Relaxed structures from a DFT study of interstitial H at the Σ5 (210)[001] symmetric tilt grain boundary in fluorite NiSi2

They can include metastable forms and reference structures, such as a clean host or a free molecule. Learned potentials proposed many of the starting structures, and made any amorphous part.

A slab (HNi84Si168), relaxed in r2SCAN with the first 42 atoms held:
253
Lattice="10.7722 0 0 5.3861 12.0437 0 0 0 38.74" pbc="T T F"
Si 4.012 5.509 17.195
Si 6.872 5.541 17.186
Si 9.374 5.605 17.165
Si 12.158 5.59 17.237
Si 12.091 11.531 17.195
Si 6.681 11.626 17.165
Si 9.465 11.612 17.237
Si 14.951 11.562 17.186
Ni 5.518 3.776 17.561
Ni 10.69 3.77 17.592
Ni 7.997 9.792 17.592
Ni 13.597 9.798 17.561
Si 9.658 1.778 18.172
Si 6.965 7.8 18.172
Si 6.601 1.78 18.279
Si 3.908 7.803 18.279
Si 2.777 2.06 18.673
Si 10.856 8.082 18.673
Si 12.164 4.05 19.293
Si 4.039 4.059 19.288
Ni 2.717 5.968 19.281
Si 9.471 10.072 19.293
Si 12.118 10.081 19.288
Ni 10.796 11.989 19.281
Si 9.286 4.133 19.361
Si 6.593 10.155 19.361
Si 6.804 3.947 19.474
Si 14.883 9.969 19.474
Ni 10.624 0.05 19.753
Ni 7.931 6.073 19.753
Si 1.223 1.742 20.458
Si 4.324 1.721 20.476
Ni 6.716 1.801 20.549
Si 9.167 1.834 20.487
Si 12.403 7.743 20.476
Ni 4.023 7.823 20.549
Si 9.302 7.764 20.458
Si 6.474 7.856 20.487
Ni 10.736 3.636 21.116
Ni 8.043 9.658 21.116
Ni 5.267 3.76 21.173
Ni 13.346 9.782 21.173
Si 9.518 1.74 6.507
Si 6.821 7.761 6.506
Si 1.121 2.019 6.763
Si 9.196 8.046 6.766
Ni 8.138 5.956 7.136
Ni 5.446 11.977 7.136
Si 9.699 4.139 7.478
Si 6.624 4.198 7.548
Si 7.008 10.159 7.477
Si 14.702 10.22 7.548
Si 4.1 4.18 7.63
Si 12.177 10.202 7.631
Ni 12.173 4.113 7.698
Ni 9.486 10.138 7.699
Ni 8.037 2.373 8.142
Ni 5.343 8.395 8.142
Ni 2.887 2.256 8.202
Ni 10.965 8.277 8.203
Si 12.219 6.394 8.549
Si 4.141 0.373 8.55
Si 6.697 0.515 8.59
Si 4.004 6.535 8.589
Si 1.442 0.543 8.798
Si 9.409 0.56 8.764
Si 6.715 6.582 8.764
Si 9.521 6.565 8.798
Ni 5.394 4.842 9.512
Ni 10.762 4.784 9.516
Ni 8.07 10.806 9.515
Ni 13.472 10.864 9.512
Si 1.409 3.009 9.841
Si 9.489 9.03 9.842
Si 6.738 3.009 9.899
Si 9.412 2.986 9.894
Si 4.044 9.031 9.899
Si 6.719 9.008 9.893
Si 4.094 2.994 9.952
Si 12.173 9.015 9.951
Ni 5.423 1.171 10.507
Ni 13.502 7.193 10.507
Ni 10.792 1.212 10.557
Ni 8.099 7.234 10.557
Si 4.044 5.436 11.184
Si 6.761 5.444 11.184
Si 9.428 5.429 11.174
Si 12.161 5.432 11.154
Si 6.735 11.45 11.174
Si 9.468 11.453 11.154
Si 12.123 11.458 11.184
Si 14.84 11.466 11.184
Ni 8.085 3.614 11.747
Ni 5.392 9.636 11.747
Ni 2.723 3.623 11.784
Ni 10.803 9.645 11.784
Si 1.362 1.841 12.321
Si 4.072 1.805 12.291
Si 6.748 1.802 12.296
Si 9.443 1.829 12.322
Si 4.055 7.824 12.296
Si 12.151 7.826 12.291
Si 6.75 7.851 12.322
Si 9.442 7.863 12.322
Ni 2.72 0.044 12.957
Ni 8.093 0.038 12.977
Ni 5.399 6.059 12.977
Ni 10.799 6.066 12.957
Si 6.737 4.25 13.523
Si 9.455 4.262 13.517
Si 6.762 10.284 13.517
Si 14.816 10.272 13.523
Si 4.058 4.249 13.581
Si 12.136 4.257 13.565
Si 9.444 10.279 13.565
Si 12.137 10.271 13.581
Ni 5.41 2.42 14.076
Ni 10.777 2.453 14.102
Ni 13.489 8.442 14.076
Ni 8.084 8.475 14.102
Si 1.379 0.692 14.746
Si 9.43 0.667 14.745
Si 6.737 6.689 14.745
Si 9.458 6.714 14.746
Si 6.757 0.648 14.755
Si 4.04 0.673 14.777
Si 4.064 6.669 14.756
Si 12.119 6.695 14.777
Ni 8.098 4.905 15.271
Ni 5.405 10.927 15.271
Ni 2.702 4.898 15.369
Ni 10.781 10.92 15.369
Si 4.08 3.054 15.94
Si 6.773 3.057 15.856
Si 9.422 3.099 15.859
Si 4.08 9.078 15.856
Si 6.729 9.12 15.859
Si 12.159 9.076 15.94
Si 12.106 3.088 15.955
Si 9.413 9.11 15.955
Ni 2.688 1.305 16.555
Ni 8.096 1.274 16.565
Ni 5.403 7.295 16.565
Ni 10.767 7.327 16.555
Si 12.157 5.449 21.506
Si 4.002 5.647 21.486
Si 9.463 11.471 21.505
Si 12.081 11.67 21.484
Si 9.383 5.471 21.587
Si 6.691 11.493 21.586
Si 6.712 5.464 21.667
Si 14.79 11.486 21.665
Ni 2.715 1.217 22.197
Ni 10.795 7.237 22.196
Ni 8.157 1.229 22.425
Ni 5.463 7.25 22.426
Si 1.354 3.012 22.844
Si 6.722 3.006 22.783
Si 9.435 9.033 22.841
Si 14.801 9.027 22.783
Si 4.017 3.033 22.877
Si 9.461 3.028 22.934
Si 6.769 9.048 22.932
Si 12.095 9.054 22.877
Ni 8.103 4.833 23.445
Ni 2.672 4.867 23.362
Ni 5.411 10.854 23.441
Ni 10.751 10.891 23.358
Si 1.386 0.598 24.016
Si 4.037 0.62 24.006
Si 9.469 6.618 24.018
Si 12.116 6.64 24.007
Si 6.737 0.591 24.077
Si 9.473 0.591 24.108
Si 4.044 6.611 24.081
Si 6.777 6.613 24.112
Ni 5.389 2.395 24.645
Ni 13.465 8.415 24.646
Ni 10.845 2.391 24.692
Ni 8.156 8.411 24.686
Si 4.048 4.213 25.194
Si 6.741 4.181 25.237
Si 9.456 4.192 25.247
Si 12.16 4.219 25.218
Si 6.767 10.213 25.241
Si 9.466 10.242 25.215
Si 12.125 10.236 25.189
Si 14.819 10.202 25.229
Ni 10.804 6.002 25.792
Ni 8.107 12.028 25.787
Ni 5.392 5.977 25.876
Ni 13.473 11.997 25.866
Si 4.073 1.765 26.444
Si 6.754 7.778 26.449
Si 12.149 7.79 26.447
Si 1.391 1.755 26.466
Si 6.739 1.774 26.457
Si 9.44 1.756 26.453
Si 4.041 7.797 26.46
Si 9.472 7.779 26.463
Ni 2.744 3.576 26.999
Ni 8.093 3.551 27.022
Ni 5.403 9.571 27.007
Ni 10.821 9.602 26.991
Si 9.431 5.378 27.595
Si 12.159 5.384 27.585
Si 6.735 11.397 27.591
Si 9.467 11.404 27.576
Si 6.741 5.337 27.691
Si 4.065 5.364 27.682
Si 12.152 11.38 27.677
Si 14.824 11.358 27.676
Ni 10.78 1.114 28.188
Ni 5.416 1.152 28.22
Ni 8.094 7.138 28.185
Ni 13.479 7.183 28.224
Si 1.329 2.935 28.79
Si 9.434 8.937 28.805
Si 4.048 2.929 28.872
Si 9.455 2.914 28.862
Si 6.754 8.922 28.856
Si 4.089 8.989 28.947
Si 12.13 8.972 28.87
Si 6.764 2.971 28.967
Ni 10.797 4.753 29.239
Ni 8.103 10.748 29.219
Ni 5.383 4.747 29.429
Ni 13.483 10.755 29.421
Si 3.975 0.483 29.983
Si 6.825 0.526 30.027
Si 12.108 6.485 30.029
Si 4.102 6.588 30.009
Si 9.498 0.491 30.104
Si 6.819 6.506 30.099
Si 1.231 0.361 30.213
Si 9.325 6.411 30.207
Ni 2.566 2.226 30.518
Ni 10.704 8.265 30.55
Ni 8.188 2.324 30.63
Ni 5.502 8.32 30.633
Si 4.04 3.953 31.221
Si 9.602 4.104 31.191
Si 12.062 4.099 31.172
Si 6.911 10.105 31.182
Si 9.363 10.133 31.154
Si 12.075 10.115 31.235
Ni 10.757 11.951 31.623
Ni 2.753 5.843 31.697
Si 6.489 1.91 32.054
Si 3.918 7.829 32.214
Si 12.291 7.853 32.223
Si 4.109 1.75 32.258
H 3.923 6.322 32.827

A slab (HNi84Si168), relaxed in r2SCAN with the first 42 atoms held:
253
Lattice="10.7722 0 0 5.3861 12.0437 0 0 0 38.74" pbc="T T F"
Si 4.012 5.509 17.195
Si 6.872 5.541 17.186
Si 9.374 5.605 17.165
Si 12.158 5.59 17.237
Si 12.091 11.531 17.195
Si 6.681 11.626 17.165
Si 9.465 11.612 17.237
Si 14.951 11.562 17.186
Ni 5.518 3.776 17.561
Ni 10.69 3.77 17.592
Ni 7.997 9.792 17.592
Ni 13.597 9.798 17.561
Si 9.658 1.778 18.172
Si 6.965 7.8 18.172
Si 6.601 1.78 18.279
Si 3.908 7.803 18.279
Si 2.777 2.06 18.673
Si 10.856 8.082 18.673
Si 12.164 4.05 19.293
Si 4.039 4.059 19.288
Ni 2.717 5.968 19.281
Si 9.471 10.072 19.293
Si 12.118 10.081 19.288
Ni 10.796 11.989 19.281
Si 9.286 4.133 19.361
Si 6.593 10.155 19.361
Si 6.804 3.947 19.474
Si 14.883 9.969 19.474
Ni 10.624 0.05 19.753
Ni 7.931 6.073 19.753
Si 1.223 1.742 20.458
Si 4.324 1.721 20.476
Ni 6.716 1.801 20.549
Si 9.167 1.834 20.487
Si 12.403 7.743 20.476
Ni 4.023 7.823 20.549
Si 9.302 7.764 20.458
Si 6.474 7.856 20.487
Ni 10.736 3.636 21.116
Ni 8.043 9.658 21.116
Ni 5.267 3.76 21.173
Ni 13.346 9.782 21.173
Si 9.519 1.743 6.507
Si 6.822 7.764 6.506
Si 1.123 2.021 6.762
Si 9.197 8.047 6.765
Ni 8.138 5.959 7.136
Ni 5.446 11.979 7.136
Si 9.699 4.141 7.477
Si 6.625 4.201 7.548
Si 7.008 10.161 7.476
Si 14.703 10.222 7.547
Si 4.101 4.182 7.629
Si 12.178 10.204 7.63
Ni 12.173 4.114 7.697
Ni 9.485 10.139 7.699
Ni 8.038 2.376 8.142
Ni 5.343 8.397 8.142
Ni 2.888 2.258 8.202
Ni 10.966 8.279 8.202
Si 4.141 0.375 8.55
Si 12.22 6.396 8.548
Si 6.698 0.517 8.589
Si 4.004 6.537 8.588
Si 1.443 0.545 8.797
Si 9.41 0.562 8.764
Si 6.716 6.585 8.764
Si 9.522 6.567 8.797
Ni 5.395 4.844 9.512
Ni 10.763 4.786 9.515
Ni 8.07 10.808 9.514
Ni 13.473 10.866 9.512
Si 1.41 3.011 9.841
Si 9.489 9.033 9.841
Si 6.738 3.011 9.899
Si 9.413 2.988 9.894
Si 4.045 9.033 9.898
Si 6.719 9.01 9.893
Si 4.094 2.996 9.951
Si 12.173 9.017 9.951
Ni 5.424 1.173 10.507
Ni 13.503 7.195 10.506
Ni 10.793 1.214 10.557
Ni 8.1 7.236 10.557
Si 4.045 5.438 11.184
Si 6.762 5.446 11.184
Si 9.429 5.431 11.174
Si 12.162 5.433 11.154
Si 6.736 11.452 11.174
Si 9.469 11.455 11.154
Si 12.124 11.46 11.184
Si 14.841 11.468 11.184
Ni 8.086 3.616 11.747
Ni 5.393 9.638 11.746
Ni 2.724 3.625 11.784
Ni 10.803 9.647 11.784
Si 1.363 1.843 12.321
Si 4.072 1.806 12.29
Si 6.749 1.804 12.296
Si 9.444 1.83 12.322
Si 4.056 7.826 12.295
Si 12.151 7.828 12.29
Si 6.75 7.852 12.322
Si 9.442 7.865 12.321
Ni 2.72 0.045 12.956
Ni 8.093 0.039 12.977
Ni 5.4 6.061 12.977
Ni 10.8 6.067 12.957
Si 6.737 4.251 13.523
Si 9.455 4.263 13.517
Si 6.762 10.285 13.516
Si 14.816 10.273 13.523
Si 4.059 4.25 13.581
Si 12.137 4.258 13.565
Si 9.444 10.28 13.565
Si 12.138 10.272 13.581
Ni 5.41 2.421 14.076
Ni 10.778 2.454 14.102
Ni 13.49 8.443 14.076
Ni 8.085 8.476 14.102
Si 1.379 0.693 14.746
Si 9.43 0.668 14.745
Si 6.737 6.69 14.745
Si 9.458 6.715 14.746
Si 6.757 0.648 14.755
Si 4.04 0.674 14.777
Si 4.064 6.67 14.755
Si 12.119 6.696 14.777
Ni 8.098 4.906 15.271
Ni 5.405 10.927 15.271
Ni 2.703 4.899 15.369
Ni 10.782 10.921 15.369
Si 4.079 3.054 15.94
Si 6.773 3.057 15.856
Si 9.422 3.099 15.859
Si 4.08 9.079 15.856
Si 6.729 9.121 15.859
Si 12.159 9.076 15.94
Si 12.106 3.089 15.955
Si 9.413 9.111 15.955
Ni 2.688 1.305 16.554
Ni 8.096 1.274 16.565
Ni 5.403 7.295 16.565
Ni 10.767 7.328 16.555
Si 12.156 5.45 21.507
Si 4.002 5.648 21.486
Si 9.464 11.47 21.508
Si 12.081 11.67 21.486
Si 9.383 5.472 21.586
Si 6.69 11.493 21.585
Si 6.711 5.464 21.667
Si 14.791 11.486 21.667
Ni 2.715 1.216 22.197
Ni 10.795 7.238 22.195
Ni 8.157 1.229 22.424
Ni 5.463 7.251 22.427
Si 1.354 3.012 22.844
Si 6.722 3.007 22.783
Si 9.435 9.034 22.842
Si 14.801 9.028 22.784
Si 4.016 3.034 22.877
Si 9.46 3.028 22.934
Si 6.769 9.05 22.933
Si 12.096 9.055 22.879
Ni 8.103 4.833 23.441
Ni 2.673 4.87 23.362
Ni 5.412 10.854 23.443
Ni 10.753 10.89 23.364
Si 1.386 0.599 24.018
Si 4.038 0.62 24.006
Si 9.466 6.619 24.015
Si 12.115 6.643 24.007
Si 6.737 0.592 24.079
Si 9.473 0.593 24.108
Si 4.044 6.614 24.082
Si 6.778 6.613 24.114
Ni 5.388 2.397 24.645
Ni 13.467 8.418 24.648
Ni 10.844 2.391 24.694
Ni 8.156 8.412 24.688
Si 4.048 4.217 25.191
Si 6.739 4.184 25.233
Si 9.452 4.193 25.246
Si 12.157 4.221 25.214
Si 6.766 10.212 25.243
Si 9.466 10.241 25.219
Si 12.127 10.238 25.197
Si 14.821 10.204 25.234
Ni 10.799 6.004 25.788
Ni 8.107 12.026 25.79
Ni 5.394 5.978 25.878
Ni 13.477 12.003 25.869
Si 4.07 1.766 26.439
Si 12.148 7.787 26.446
Si 1.393 1.758 26.466
Si 6.74 1.776 26.456
Si 9.442 1.762 26.458
Si 4.044 7.799 26.462
Si 6.754 7.781 26.452
Si 9.467 7.777 26.469
Ni 2.742 3.579 26.989
Ni 8.085 3.559 27.02
Ni 5.405 9.572 27.015
Ni 10.821 9.596 27.001
Si 9.423 5.386 27.592
Si 12.155 5.383 27.577
Si 6.735 11.404 27.594
Si 9.468 11.404 27.579
Si 6.73 5.34 27.706
Si 4.067 5.362 27.682
Si 12.15 11.38 27.673
Si 14.833 11.368 27.679
Ni 10.792 1.126 28.196
Ni 5.413 1.151 28.21
Ni 8.086 7.146 28.194
Ni 13.483 7.178 28.221
Si 1.345 2.941 28.805
Si 4.045 2.925 28.844
Si 9.421 8.956 28.808
Si 9.448 2.913 28.856
Si 6.759 8.941 28.86
Si 12.131 8.966 28.882
Si 6.761 2.968 28.958
Si 4.076 8.987 28.952
Ni 10.786 4.749 29.227
Ni 8.102 10.781 29.232
Ni 13.485 10.763 29.407
Ni 5.371 4.734 29.456
Si 3.993 0.503 29.999
Si 6.824 0.523 30.018
Si 12.094 6.483 30.009
Si 4.101 6.559 30.022
Si 9.501 0.492 30.105
Si 6.806 6.513 30.111
Si 1.246 0.395 30.225
Si 9.305 6.404 30.219
Ni 2.604 2.287 30.564
Ni 8.181 2.322 30.623
Ni 5.49 8.34 30.627
Ni 10.68 8.258 30.551
Si 9.583 4.103 31.179
Si 12.024 4.112 31.166
Si 6.904 10.124 31.187
Si 9.354 10.124 31.162
Si 12.135 10.054 31.244
Si 4.121 3.964 31.257
Ni 10.782 11.913 31.626
Ni 2.719 5.883 31.7
Si 6.506 1.884 32.064
Si 3.808 7.975 32.064
Si 12.21 7.77 32.246
Si 4.128 1.715 32.27
H 3.792 4.953 32.534
